Relaxed surfaces of Ca3Se2As2Sn2 (R-3m)

Miller indices refer to the conventional cell with roughly a = 4.1 Å, c = 95.6 Å. A slab's termination, or an adsorbate's site, needn't be the most stable one. Unless it was free, the lattice is the bulk crystal's, which may come from another functional.

A (0001) slab (4 As, 6 Ca, 4 Se and 4 Sn atoms), relaxed in r2SCAN+rVV10 with the first 12 atoms held:
18
Lattice="4.1293 0 0 -2.0646 3.576 0 0 0 44.504" pbc="T T F"
Se 0 0 12.501
Ca 0 2.384 14.221
Se 2.065 1.192 15.942
Ca 0 0 17.657
As 0 2.384 19.493
Sn 2.065 1.192 20.933
Sn 0 2.384 23.625
As 0 0 25.046
Ca 2.065 1.192 26.876
Se 0 2.384 28.59
Ca 0 0 30.31
Se 2.065 1.192 32.029
Sn 0 0 7.518
As 0 2.384 8.959
Ca 2.065 1.192 10.784
Ca 0 2.384 33.746
As 0 0 35.572
Sn 2.065 1.192 37.014

A (12-32) slab (32 As, 48 Ca, 32 Se and 32 Sn atoms), relaxed in r2SCAN+rVV10 with the first 66 atoms held:
144
Lattice="10.925 0 0 -4.6821 32.1891 0 0 0 28.4562" pbc="T T F"
Se 0 1.542 11.799
Ca -2.341 19.352 11.847
Sn 0 6.505 11.938
As 0 10.635 12.054
As -2.341 26.738 12.054
Ca 0 15.905 12.201
Ca -2.341 32 12.201
As 2.341 5.073 12.349
As 0 21.176 12.349
Sn 0 25.306 12.465
Ca 2.341 12.459 12.556
Se 0 30.268 12.604
Ca 4.682 3.23 12.748
Se 2.341 17.612 12.7
Sn 2.341 22.601 12.84
Sn 4.682 9.172 12.914
Ca 2.341 28.543 13.006
Se 4.682 14.161 13.054
Se 7.023 1.505 13.15
Ca 4.682 19.314 13.198
Sn 7.023 6.467 13.289
As 7.023 10.597 13.405
As 4.682 26.7 13.405
Ca 7.023 15.868 13.553
Ca 4.682 31.962 13.553
As 9.364 5.035 13.7
As 7.023 21.138 13.7
Sn 7.023 25.268 13.816
Ca -1.561 12.421 13.907
Se -3.902 30.231 13.955
Ca 0.78 3.192 14.099
Se -1.561 17.575 14.051
Sn -1.561 22.564 14.191
Sn 0.78 9.134 14.265
Se 0.78 14.123 14.405
Ca -1.561 28.505 14.357
Se 3.121 1.467 14.501
Ca 0.78 19.276 14.549
Sn 3.121 6.43 14.64
As 3.121 10.56 14.756
As 0.78 26.662 14.756
Ca 3.121 15.83 14.904
Ca 0.78 31.924 14.904
As 5.462 4.997 15.051
As 3.121 21.1 15.051
Sn 3.121 25.23 15.167
Ca 5.462 12.383 15.258
Se 3.121 30.193 15.306
Se 5.462 17.537 15.402
Ca 7.804 3.154 15.45
Sn 5.462 22.526 15.542
Sn 7.804 9.096 15.617
Ca 5.462 28.467 15.708
Se 7.804 14.085 15.756
Se 10.145 1.429 15.853
Ca 7.804 19.239 15.901
Sn -0.78 6.392 15.992
As -0.78 10.522 16.107
As -3.121 26.625 16.107
Ca -0.78 15.792 16.255
Ca -3.121 31.886 16.255
As 1.561 4.959 16.402
As -0.78 21.062 16.402
Sn -0.78 25.192 16.518
Ca 1.561 12.345 16.609
Se -0.78 30.155 16.657
Sn -1.208 9.469 7.428
As 0.933 10.914 7.962
As 3.077 5.28 8.297
Sn 0.913 6.868 8.38
Ca 3.196 12.694 8.651
Ca 5.477 3.27 8.826
Sn 5.546 9.255 8.839
Se 5.496 14.393 8.936
Se 7.796 1.552 9.035
As 7.908 10.624 9.302
As 10.104 5.204 9.617
Sn 7.914 6.8 9.64
Ca 7.752 16.123 9.665
Ca 5.396 31.968 9.675
Ca -0.676 12.445 9.877
Se -3.143 30.313 9.882
Se -0.814 17.759 9.995
Ca 1.621 3.44 10.105
Sn 1.592 9.445 10.085
Se 1.584 14.238 10.348
Se 3.886 1.618 10.412
Sn 3.963 6.505 10.513
Ca -0.914 28.523 10.499
As 4.023 10.643 10.635
Ca 1.428 19.468 10.696
As 1.516 26.753 10.75
As 6.295 5.093 10.941
Ca 3.964 15.863 10.895
Ca 1.609 32.131 10.891
Ca 6.296 12.556 11.056
As 3.806 21.204 11.1
Ca 8.599 3.222 11.325
Se 3.868 30.291 11.255
Se 6.208 17.682 11.357
Sn 3.536 25.209 11.413
Sn 8.577 9.284 11.545
Sn 6.007 22.59 11.523
Se 8.617 14.194 11.625
Ca 6.294 28.63 11.663
Ca 3.851 3.067 16.794
Se 1.528 17.503 16.831
Sn 4.137 9.107 16.934
Sn 1.567 22.413 16.911
Sn 6.609 6.488 17.044
Se 3.937 14.016 17.1
Ca 1.546 28.475 17.131
Se 6.277 1.406 17.201
As 6.339 10.493 17.357
Ca 3.848 19.142 17.4
As 3.85 26.605 17.515
Ca 6.181 15.834 17.562
Ca 3.854 31.755 17.565
As 8.629 4.944 17.706
Ca 8.717 12.229 17.76
As 6.122 21.054 17.821
Sn 6.181 25.192 17.944
Ca 0.134 3.174 17.957
Se 6.259 30.08 18.044
Se -2.364 17.46 18.108
Sn -2.372 22.253 18.371
Ca -2.402 28.258 18.352
Se 0.034 13.938 18.461
Se 2.363 1.384 18.574
Ca -0.104 19.252 18.579
Ca 2.392 15.574 18.791
Sn 2.231 24.897 18.816
As 0.041 26.493 18.839
Ca 0.067 31.918 18.781
As 2.237 21.074 19.154
Se 2.348 30.145 19.421
Se 4.649 17.305 19.521
Sn 4.599 22.442 19.617
Ca 4.668 28.428 19.63
Ca 6.949 19.004 19.805
Sn -1.693 24.829 20.077
As 7.067 26.418 20.16
As -1.713 20.784 20.494
Sn 0.428 22.228 21.028

A (21-31) slab (32 As, 48 Ca, 32 Se and 32 Sn atoms), relaxed in r2SCAN+rVV10 with the first 72 atoms held:
144
Lattice="10.925 0 0 2.3411 32.1797 0 0 0 28.7597" pbc="T T F"
Ca 10.145 28.797 11.706
Sn 10.145 22.854 11.789
Ca 10.145 12.708 11.931
Se 10.145 17.864 11.859
As 10.145 5.32 12.035
Ca 10.145 0.057 12.109
As 12.486 26.973 12.182
Ca 1.561 19.585 12.286
Sn 1.561 9.439 12.428
Se 1.561 14.43 12.358
Ca 1.561 3.496 12.511
Se 3.902 30.523 12.583
As 3.902 21.428 12.71
Sn 3.902 25.559 12.653
Ca 3.902 16.156 12.784
Sn 3.902 6.753 12.916
As 3.902 10.884 12.858
Se 3.902 1.789 12.985
Sn 6.243 22.873 13.141
Ca 6.243 28.816 13.058
Se 6.243 17.882 13.211
Ca 6.243 12.727 13.283
As 6.243 5.339 13.386
Ca 6.243 0.076 13.46
As 8.584 26.992 13.534
Ca 8.584 19.604 13.637
Se 8.584 14.449 13.709
Sn 8.584 9.458 13.779
Ca 8.584 3.515 13.862
Se 10.925 30.542 13.935
Sn 10.925 25.578 14.004
Ca 10.925 16.175 14.136
As 10.925 21.447 14.062
As 10.925 10.903 14.21
Se 10.925 1.808 14.337
Sn 10.925 6.772 14.267
Ca 2.341 28.835 14.409
Sn 2.341 22.892 14.492
Ca 2.341 12.746 14.634
Se 2.341 17.901 14.562
As 2.341 5.358 14.738
Ca 2.341 0.095 14.811
As 4.682 27.011 14.885
Ca 4.682 19.623 14.989
Sn 4.682 9.477 15.131
Se 4.682 14.467 15.061
Ca 4.682 3.534 15.214
Se 7.023 30.561 15.286
As 7.023 21.466 15.413
Sn 7.023 25.597 15.356
Ca 7.023 16.194 15.487
Sn 7.023 6.791 15.619
As 7.023 10.922 15.561
Se 7.023 1.827 15.688
Sn 9.364 22.911 15.844
Ca 9.364 28.854 15.761
Se 9.364 17.92 15.914
Ca 9.364 12.765 15.986
As 9.364 5.377 16.089
Ca 9.364 0.114 16.163
As 11.705 27.03 16.237
Ca 11.705 19.642 16.34
Se 11.705 14.486 16.412
Sn 0.78 9.496 16.482
Ca 0.78 3.553 16.565
Se 3.121 30.58 16.638
Sn 3.121 25.616 16.707
Ca 3.121 16.213 16.839
As 3.121 21.485 16.765
As 3.121 10.941 16.913
Se 3.121 1.846 17.04
Sn 3.121 6.81 16.97
Sn 8.845 6.956 7.675
As 10.984 5.379 7.988
Sn 2.635 9.538 8.26
Ca 2.341 3.412 8.598
As 4.772 11.047 8.745
Se 4.68 1.698 8.865
As 7.028 5.667 9.324
Sn 4.715 7.135 9.327
Ca 7.104 12.797 9.355
Se 9.42 14.461 9.638
Ca 9.296 32.093 9.567
Ca 9.447 3.65 9.819
Sn 9.602 9.103 9.938
Se 11.66 30.43 9.877
As 0.844 10.723 10.109
Se 0.769 1.799 10.246
Sn 0.751 6.645 10.233
Ca 11.682 16.232 10.255
Se 3.116 17.921 10.514
As 3.177 5.344 10.646
Ca 3.19 12.617 10.641
Ca 2.979 28.696 10.555
Ca 3.167 0.152 10.784
Sn 5.426 9.66 10.918
As 5.412 26.94 10.88
Ca 5.5 3.481 11.027
Se 5.486 14.398 11.009
Ca 5.384 19.694 11.136
Se 7.761 30.5 11.233
As 7.916 10.748 11.338
Se 7.832 1.817 11.524
Ca 7.877 16.052 11.472
As 7.815 21.49 11.481
Sn 7.438 25.418 11.584
Sn 7.874 6.763 11.684
Sn 5.471 22.849 17.222
Ca 5.445 28.926 17.183
Ca 5.397 12.832 17.332
Se 5.429 17.948 17.342
As 5.456 5.516 17.377
Ca 5.403 0.039 17.48
As 7.753 27.077 17.645
Ca 7.902 3.692 17.719
Sn 8.034 9.514 17.689
Se 7.824 14.474 17.755
Ca 7.748 19.608 17.841
Se 10.157 30.566 18.03
Ca 10.079 16.306 18.142
Sn 10.082 25.682 18.129
As 10.193 10.923 18.201
As 10.023 21.538 18.182
Se 10.162 1.927 18.392
Ca 12.424 28.758 18.411
Ca 1.675 12.7 18.482
Se 1.534 17.959 18.618
Ca 1.594 0.256 18.695
Sn 12.456 22.751 18.684
Ca 3.796 19.766 19.016
Sn 6.14 25.423 19.014
As 3.943 27.008 18.973
Se 3.906 14.476 19.138
Ca 6.287 16.106 19.385
Se 6.239 30.691 19.401
As 6.139 21.609 19.521
Ca 8.56 28.989 19.683
Sn 8.492 23.013 19.91
Se 8.548 17.862 20.038
Ca 10.849 19.568 20.25
Sn 2.207 25.397 20.275
As 10.969 26.992 20.294
As 2.185 21.373 20.867
Sn 4.322 22.842 21.348

A (12-38) slab (32 As, 48 Ca, 32 Se and 32 Sn atoms), relaxed in r2SCAN+rVV10 with the first 80 atoms held:
144
Lattice="10.925 0 0 3.1214 32.3778 0 0 0 29.4986" pbc="T T F"
Ca 5.462 27.511 11.905
As 8.584 3.877 11.977
Se 12.486 16.494 12.031
As 10.145 20.074 11.978
As 6.243 9.445 12.148
Se 3.902 13.025 12.095
As 7.804 25.642 12.149
Ca 10.925 2.008 12.221
Sn 10.145 24.18 12.438
Se 2.341 0.254 12.478
Sn 12.486 21.454 12.586
Ca 6.243 14.684 12.734
Ca 3.902 18.148 12.669
Ca 7.804 30.873 12.734
Ca 8.584 11.22 12.8
Sn 10.925 7.914 12.883
Sn 2.341 5.188 13.031
Se 10.145 29.114 12.991
Ca 12.486 27.361 13.248
As 4.682 3.727 13.32
As 6.243 19.924 13.321
Se 10.925 12.874 13.438
Se 8.584 16.344 13.374
As 2.341 9.294 13.491
As 3.902 25.492 13.492
Ca 7.023 1.857 13.564
Se 9.364 0.104 13.821
Sn 6.243 24.03 13.781
Sn 8.584 21.304 13.929
Ca 10.925 17.998 14.012
Ca 4.682 11.07 14.143
Ca 2.341 14.534 14.078
Ca 3.902 30.723 14.078
Sn 7.023 7.764 14.226
Se 6.243 28.964 14.334
Sn 9.364 5.038 14.374
Ca 8.584 27.211 14.591
As 0.78 3.576 14.664
Se 4.682 16.193 14.717
As 2.341 19.773 14.665
As 9.364 9.144 14.834
Se 7.023 12.724 14.782
As 10.925 25.341 14.835
Ca 3.121 1.707 14.908
Sn 2.341 23.879 15.125
Se 8.584 32.331 15.165
Sn 4.682 21.153 15.273
Ca 9.364 14.383 15.421
Ca 7.023 17.848 15.356
Ca 10.925 30.572 15.421
Ca 11.705 10.919 15.486
Sn 3.121 7.613 15.569
Sn 5.462 4.888 15.717
Se 13.266 28.813 15.677
Ca 4.682 27.06 15.934
As 7.804 3.426 16.007
As 9.364 19.623 16.008
Se 3.121 12.573 16.125
Se 11.705 16.043 16.06
As 5.462 8.993 16.177
As 7.023 25.191 16.178
Ca 10.145 1.556 16.251
Sn 9.364 23.729 16.468
Se 4.682 32.181 16.508
Sn 11.705 21.003 16.616
Ca 3.121 17.697 16.699
Ca 7.804 10.769 16.829
Ca 5.462 14.233 16.764
Ca 7.023 30.422 16.764
Sn 10.145 7.463 16.913
Se 9.364 28.663 17.02
Sn 1.561 4.737 17.061
Ca 11.705 26.91 17.277
As 3.902 3.275 17.35
Se 7.804 15.892 17.403
As 5.462 19.472 17.351
As 1.561 8.843 17.52
Se 10.145 12.423 17.468
As 3.121 25.04 17.521
Ca 6.243 1.406 17.594
Sn 4.944 8.63 7.683
As 7.148 9.95 8.16
Sn 0.93 8.367 8.837
Ca 9.42 11.72 8.955
As 5.463 4.255 9.289
Se 11.725 13.42 9.359
Sn 3.255 5.733 9.489
As 3.198 9.735 9.494
Ca 7.818 2.227 9.679
Se 10.143 0.528 9.764
Sn 7.815 8.238 10.19
Ca 5.578 11.425 10.168
Ca 3.089 15.076 10.229
Ca 4.61 31.063 10.228
Se 6.971 29.364 10.297
As 1.551 3.988 10.635
Sn 10.334 5.62 10.71
Se 7.827 13.172 10.749
Se 5.438 16.705 10.695
Ca 9.223 27.565 10.748
As 10.24 9.527 10.753
As 11.613 25.774 10.839
Ca 3.984 2.271 10.957
Se 6.236 0.431 11.104
Sn 2.816 24.309 11.173
Ca 1.584 11.451 11.354
Ca 10.21 14.757 11.42
Ca 11.755 31.115 11.439
Ca 7.687 18.376 11.526
Sn 3.927 8.115 11.569
Se 3.077 29.238 11.643
Sn 6.216 5.347 11.656
Sn 5.489 23.57 17.842
Sn 7.779 20.802 17.93
Se 11.75 32.057 17.856
Ca 4.018 10.541 17.973
Ca 1.495 14.16 18.079
Ca 10.122 17.466 18.144
Ca 3.071 30.18 18.06
Sn 8.889 4.608 18.326
Se 5.469 28.486 18.395
Ca 7.721 26.646 18.542
As 11.017 3.143 18.659
Se 3.878 15.746 18.75
As 12.391 19.39 18.746
Ca 2.483 1.352 18.751
Se 6.267 12.212 18.803
Sn 12.296 23.297 18.788
As 10.154 24.929 18.864
Se 7.856 31.93 19.201
Ca 8.616 13.841 19.269
Ca 6.128 17.492 19.33
Sn 3.89 20.679 19.308
Ca 10.217 30.232 19.271
Se 12.487 28.389 19.735
Ca 3.887 26.691 19.82
As 8.507 19.182 20.005
Sn 8.45 23.184 20.009
Se 10.905 15.497 20.14
As 6.242 24.662 20.209
Ca 2.285 17.197 20.544
Sn 10.775 20.55 20.662
As 4.557 18.967 21.338
Sn 6.762 20.287 21.816

A (2 1 -3 10) slab (32 As, 48 Ca, 32 Se and 32 Sn atoms), relaxed in r2SCAN+rVV10 with the first 84 atoms held:
144
Lattice="10.925 0 0 1.5607 32.4904 0 0 0 29.8132" pbc="T T F"
Se 7.023 17.824 11.768
Sn 2.341 9.349 12.045
Ca 9.364 19.585 11.976
Se 8.584 1.641 12.214
As 10.925 5.213 12.169
As 11.705 21.466 12.168
Se 7.804 30.662 12.245
As 4.682 10.837 12.291
As 5.462 27.09 12.29
Sn 3.121 22.954 12.414
Ca 7.023 12.718 12.483
Se 9.364 14.479 12.691
Ca 0 0 12.899
Ca 2.341 3.463 12.869
Sn 4.682 6.745 12.864
Ca 0.78 16.245 12.899
Sn 7.804 25.746 12.933
Ca 10.145 29.028 12.929
Se 3.121 18.011 13.106
Ca 5.462 19.772 13.315
Sn 9.364 9.536 13.383
As 7.023 5.4 13.507
As 7.804 21.654 13.506
Se 4.682 1.828 13.553
As 0.78 11.024 13.63
As 1.561 27.277 13.629
Se 3.902 30.85 13.583
Ca 3.121 12.905 13.821
Sn 10.145 23.142 13.753
Se 5.462 14.666 14.03
Ca 7.023 0.187 14.237
Ca 9.364 3.65 14.207
Sn 0.78 6.932 14.203
Ca 7.804 16.433 14.237
Sn 3.902 25.933 14.272
Ca 6.243 29.215 14.267
Se 10.145 18.199 14.445
Sn 5.462 9.724 14.722
Ca 1.561 19.96 14.653
As 3.121 5.588 14.846
As 3.902 21.841 14.845
Se 0.78 2.015 14.891
Se 10.925 31.037 14.922
As 7.804 11.211 14.968
As 8.584 27.465 14.967
Sn 6.243 23.329 15.091
Ca 10.145 13.093 15.16
Se 1.561 14.854 15.368
Ca 5.462 3.837 15.546
Sn 7.804 7.12 15.541
Ca 3.121 0.375 15.576
Ca 3.902 16.62 15.576
Sn 10.925 26.12 15.61
Ca 2.341 29.403 15.606
Se 6.243 18.386 15.784
Ca 8.584 20.147 15.992
Sn 1.561 9.911 16.06
Se 7.804 2.203 16.23
As 10.145 5.775 16.185
As 10.925 22.029 16.183
As 3.902 11.399 16.307
As 4.682 27.652 16.306
Se 7.023 31.225 16.261
Sn 2.341 23.516 16.43
Ca 6.243 13.28 16.498
Se 8.584 15.041 16.707
Ca 10.145 0.562 16.914
Ca 1.561 4.025 16.885
Sn 3.902 7.307 16.88
Ca 10.925 16.807 16.914
Sn 7.023 26.308 16.949
Ca 9.364 29.59 16.944
Se 2.341 18.574 17.122
Ca 4.682 20.335 17.33
Sn 8.584 10.099 17.399
As 6.243 5.963 17.523
As 7.023 22.216 17.522
Se 3.902 2.39 17.568
As 10.925 11.586 17.646
As 11.705 27.84 17.644
Se 3.121 31.412 17.599
Ca 2.341 13.468 17.837
Sn 9.364 23.704 17.769
Se 4.682 15.229 18.045
Sn 9.618 6.329 7.677
As 0.85 4.829 8.163
Ca 3.137 2.969 9.023
Sn 5.617 6.676 9.014
Se 5.47 1.282 9.499
As 7.85 5.23 9.514
Sn 10.548 8.831 9.534
As 1.653 10.482 9.645
Ca 3.94 12.441 9.947
Se 6.264 14.125 9.993
Ca 10.198 3.304 10.181
Sn 1.45 6.386 10.223
Ca 8.522 15.969 10.384
Se 10.858 17.67 10.41
Ca 9.322 32.057 10.412
As 3.977 5.27 10.719
Se 1.55 1.531 10.823
Ca 2.147 19.454 10.822
As 8.647 10.455 10.859
As 4.553 21.134 10.86
Se 11.674 30.428 10.912
Sn 6.415 8.928 11.115
Ca 11.007 12.427 11.223
Se 2.343 14.277 11.325
Sn 6.401 22.845 11.33
Ca 6.289 3.303 11.425
Ca 4.745 15.974 11.611
Ca 5.519 32.425 11.57
Sn 8.596 6.593 11.735
Ca 3.006 28.767 11.79
Ca 8.7 4.286 18.023
Sn 3.109 26.46 18.078
Ca 6.187 0.628 18.243
Ca 6.96 17.079 18.202
Ca 5.417 29.749 18.389
Sn 5.304 10.208 18.483
Se 9.362 18.776 18.488
Ca 11.623 20.626 18.591
Sn 5.29 24.125 18.698
Se 10.956 2.625 18.902
As 7.152 11.919 18.953
Ca 9.559 13.599 18.991
As 3.059 22.598 18.954
Se 10.156 31.522 18.99
As 7.728 27.782 19.094
Ca 2.384 0.996 19.401
Se 0.847 15.383 19.403
Ca 3.184 17.084 19.43
Sn 10.255 26.667 19.59
Ca 1.507 29.749 19.632
Se 5.442 18.928 19.82
Ca 7.765 20.612 19.866
As 10.052 22.571 20.168
Sn 12.082 24.222 20.279
As 3.856 27.823 20.299
Se 6.235 31.771 20.314
Sn 6.089 26.377 20.799
Ca 8.568 30.084 20.79
As 10.855 28.224 21.65
Sn 2.088 26.724 22.136

A (12-35) slab (32 As, 48 Ca, 32 Se and 32 Sn atoms), relaxed in r2SCAN+rVV10 with the first 75 atoms held:
144
Lattice="10.925 0 0 -0.7804 32.2553 0 0 0 28.9911" pbc="T T F"
Sn 3.121 6.039 11.816
Sn 7.023 24.895 11.782
Ca 4.682 31.595 11.799
Se 0.78 13.735 11.904
Sn 9.364 22.177 12.043
As 3.121 10.16 12.105
Se 7.023 29.848 12.128
As 5.462 4.59 12.167
Ca 0.78 18.878 12.264
Ca 7.804 2.733 12.488
Ca 3.121 15.42 12.473
Ca 9.364 28.107 12.458
Ca 5.462 11.961 12.683
Se 10.145 0.992 12.818
As 3.121 20.679 12.841
As 0.78 26.249 12.78
Sn 7.804 8.662 12.903
Se 5.462 17.104 13.043
Sn 3.121 24.801 13.13
Ca 0.78 31.5 13.147
Sn 10.145 5.944 13.165
Se 7.804 13.641 13.252
Sn 5.462 22.083 13.391
As 1.561 4.496 13.515
As 10.145 10.066 13.453
Se 3.121 29.753 13.477
Ca 7.804 18.784 13.612
Ca 3.902 2.638 13.836
Ca 10.145 15.325 13.821
Ca 5.462 28.012 13.806
Ca 1.561 11.867 14.031
As 7.804 26.155 14.128
Se 6.243 0.897 14.166
As 10.145 20.585 14.19
Sn 3.902 8.567 14.252
Se 1.561 17.01 14.391
Sn 6.243 5.85 14.513
Sn 10.145 24.706 14.478
Ca 7.804 31.406 14.496
Se 3.902 13.546 14.6
Sn 1.561 21.989 14.74
As 6.243 9.972 14.802
Se 10.145 29.659 14.825
As 8.584 4.401 14.863
Ca 3.902 18.689 14.96
Ca 0 2.544 15.185
Ca 6.243 15.231 15.17
Ca 1.561 27.918 15.155
Ca 8.584 11.772 15.379
Se 2.341 0.803 15.515
As 6.243 20.49 15.538
As 3.902 26.06 15.476
Sn 0 8.473 15.6
Se 8.584 16.916 15.739
Sn 6.243 24.612 15.826
Ca 3.902 31.311 15.844
Sn 2.341 5.756 15.861
Se 0 13.452 15.948
As 2.341 9.877 16.15
Sn 8.584 21.894 16.088
As 4.682 4.307 16.212
Se 6.243 29.564 16.173
Ca 0 18.595 16.309
Ca 7.023 2.449 16.533
Ca 2.341 15.136 16.518
Ca 8.584 27.824 16.503
Ca 4.682 11.678 16.728
As 0 25.966 16.825
Se 9.364 0.709 16.863
Sn 7.023 8.379 16.948
As 2.341 20.396 16.886
Se 4.682 16.821 17.088
Sn 9.364 5.661 17.21
Sn 2.341 24.517 17.175
Ca 0 31.217 17.192
Sn 1.913 9.205 7.434
As 4.039 10.639 8.04
As 6.211 4.993 8.116
Sn 4.037 6.57 8.266
Ca 8.607 2.929 8.563
Se -0.008 1.199 8.699
Sn 8.672 8.91 8.844
Ca 6.318 12.368 8.798
Se 8.626 14.041 9.159
Ca 1.495 31.652 9.25
As 2.3 4.858 9.439
As 0.101 10.27 9.361
Se 3.876 29.982 9.417
Sn 0.097 6.432 9.544
Ca 4.758 3.071 9.831
Ca 2.429 12.076 10.029
Ca -0.039 15.737 9.973
Ca 6.078 28.148 9.992
Se 7.012 1.224 10.081
Sn 4.703 9.064 10.084
As 8.479 26.428 10.121
Sn 7.095 6.091 10.395
Se 2.323 17.367 10.355
Sn -0.315 24.964 10.525
Ca 8.627 31.774 10.491
Se 4.7 13.834 10.556
As 7.135 10.227 10.692
As 9.419 4.655 10.759
Se -0.031 29.922 10.78
Ca 0.803 2.779 11.051
Ca 4.584 19.076 11.124
Ca 2.385 28.252 11.131
Ca 9.41 12.114 11.209
Ca 7.087 15.435 11.169
Se 3.156 1.112 11.381
Sn 0.769 8.836 11.547
As 4.63 26.268 11.478
As 7.078 20.832 11.605
Se 9.332 17.228 11.711
Se 7.061 13.331 17.288
As 9.347 9.697 17.391
Sn 4.657 21.745 17.406
As 0.732 4.31 17.533
Se 2.353 29.456 17.551
Ca 3.235 2.493 17.7
Ca 9.306 15.126 17.835
Ca 7.001 18.43 17.761
Ca 4.594 27.61 17.776
Ca 0.864 11.468 17.861
Se 5.479 0.679 18.215
Sn 9.17 24.28 18.169
As 7.025 25.91 18.175
As 9.269 20.371 18.286
Se 0.761 16.734 18.44
Ca 7.072 31.218 18.367
Se 3.138 13.19 18.634
Sn 0.769 21.685 18.791
Ca 3.01 18.506 18.948
Se 9.382 29.437 18.887
Ca 5.505 14.831 19.019
Ca 0.761 27.727 19.045
Sn 5.302 24.213 19.38
As 3.097 25.695 19.508
As 5.389 20.22 19.553
Se 7.782 16.537 19.834
Sn 7.656 21.618 20.147
Ca 10.09 18.258 20.171
As 1.439 20.063 20.893
Sn 3.648 21.389 21.326

A (21-34) slab (32 As, 48 Ca, 32 Se and 32 Sn atoms), relaxed in r2SCAN+rVV10 with the first 72 atoms held:
144
Lattice="10.925 0 0 -1.5607 32.227 0 0 0 28.8128" pbc="T T F"
Ca 5.462 19.669 11.74
Se 0.78 1.843 11.836
Sn 7.804 25.654 11.856
Se 5.462 14.522 12.029
As 3.121 5.407 12.088
As 7.804 21.529 12.087
Ca -0.78 28.925 12.124
Sn 5.462 9.539 12.308
Ca 3.121 0.151 12.382
Ca 7.804 16.265 12.382
Sn -0.78 22.991 12.457
Ca 5.462 3.604 12.64
As 7.804 11.001 12.677
Se -0.78 18.007 12.736
As 1.561 27.122 12.676
Sn 7.804 6.876 12.908
Se 3.902 30.686 12.928
Ca 10.145 12.86 13.024
Ca 1.561 19.745 13.09
Se 7.804 1.919 13.186
Sn 3.902 25.729 13.206
As 10.145 5.482 13.437
Se 1.561 14.597 13.378
As 3.902 21.604 13.437
Ca 6.243 29.001 13.474
Ca 10.145 0.227 13.732
Sn 1.561 9.614 13.657
Ca 3.902 16.34 13.732
Sn 6.243 23.066 13.806
Ca 1.561 3.68 13.989
As 3.902 11.076 14.026
As 8.584 27.198 14.026
Se 6.243 18.083 14.085
Sn 3.902 6.951 14.258
Se 0 30.762 14.278
Ca 6.243 12.935 14.374
Ca 8.584 19.821 14.439
Se 3.902 1.994 14.535
Sn 0 25.805 14.555
Se 8.584 14.673 14.728
As 6.243 5.558 14.787
As 0 21.68 14.786
Ca 2.341 29.076 14.823
Sn 8.584 9.69 15.007
Ca 6.243 0.302 15.081
Ca 0 16.416 15.081
Sn 2.341 23.142 15.156
Ca 8.584 3.755 15.339
As 0 11.152 15.376
Se 2.341 18.159 15.435
As 4.682 27.274 15.375
Sn 0 7.027 15.607
Se 7.023 30.838 15.627
Ca 2.341 13.011 15.723
Ca 4.682 19.896 15.789
Se 0 2.07 15.885
Sn 7.023 25.88 15.905
As 2.341 5.634 16.136
Se 4.682 14.749 16.077
As 7.023 21.755 16.136
Ca 9.364 29.152 16.173
Ca 2.341 0.378 16.431
Sn 4.682 9.765 16.356
Ca 7.023 16.491 16.431
Sn 9.364 23.217 16.505
Ca 4.682 3.831 16.688
As 7.023 11.227 16.725
As 0.78 27.349 16.725
Se 9.364 18.234 16.784
Sn 7.023 7.102 16.957
Se 3.121 30.913 16.977
Ca 9.364 13.087 17.073
Sn 1.82 6.83 7.666
As 3.944 5.255 8.055
Sn 6.546 9.451 8.127
As 8.677 10.982 8.557
Ca 6.244 3.347 8.739
Se 8.596 1.652 9.086
Ca 0.072 12.766 9.088
Sn 8.622 7.095 9.309
Se 2.38 14.468 9.276
As 0.006 5.621 9.373
Sn 2.574 9.096 9.827
As 4.757 10.709 9.922
Ca 4.63 16.254 9.861
Ca 9.309 32.123 9.876
Ca 2.406 3.622 9.973
Se 6.989 17.915 10.033
Sn 4.653 6.643 10.222
Se 0.75 30.474 10.234
Ca 7.099 12.637 10.384
Se 4.665 1.808 10.452
Ca 9.233 19.697 10.595
As 7.081 5.364 10.701
Se 9.385 14.433 10.677
Sn 9.335 9.694 10.79
As 0.728 21.491 10.797
Ca 3.022 28.743 10.979
Ca 7.07 0.188 11.058
Ca 0.841 16.108 11.085
Ca 9.401 3.519 11.176
As 0.903 10.806 11.157
Sn 2.88 22.927 11.252
Se 3.083 17.965 11.391
As 5.467 26.925 11.396
Ca 3.166 12.799 11.562
Se 7.753 30.592 11.577
Sn 0.85 6.833 11.677
Sn 3.051 25.923 17.136
Se 7.074 2.164 17.236
Ca 0.736 19.957 17.251
As 9.36 5.831 17.417
Se 0.819 14.791 17.421
Sn 1.022 9.829 17.561
Ca 5.426 29.237 17.636
Ca 3.061 16.648 17.728
As 2.999 21.95 17.656
Ca 9.317 0.341 17.755
Ca 0.88 4.014 17.833
As 3.174 11.265 18.015
Sn 5.491 23.062 18.023
Se 5.442 18.323 18.136
As 7.746 27.392 18.112
Ca 5.594 13.059 18.218
Ca 7.727 20.119 18.429
Se -0.764 30.948 18.36
Se 3.151 2.282 18.579
Sn -0.752 26.113 18.591
Se 7.838 14.841 18.78
Ca 1.495 29.134 18.839
Ca 5.518 0.633 18.937
As -0.855 22.047 18.891
Ca -0.728 16.502 18.952
Sn 1.328 23.66 18.986
As 3.896 27.135 19.44
Se 1.522 18.289 19.537
Sn 6.205 25.661 19.504
Ca 3.83 19.99 19.725
Se 6.23 31.104 19.727
Ca 8.583 29.409 20.074
As 6.15 21.774 20.256
Sn 8.28 23.305 20.685
As -0.042 27.501 20.758
Sn 2.082 25.926 21.147
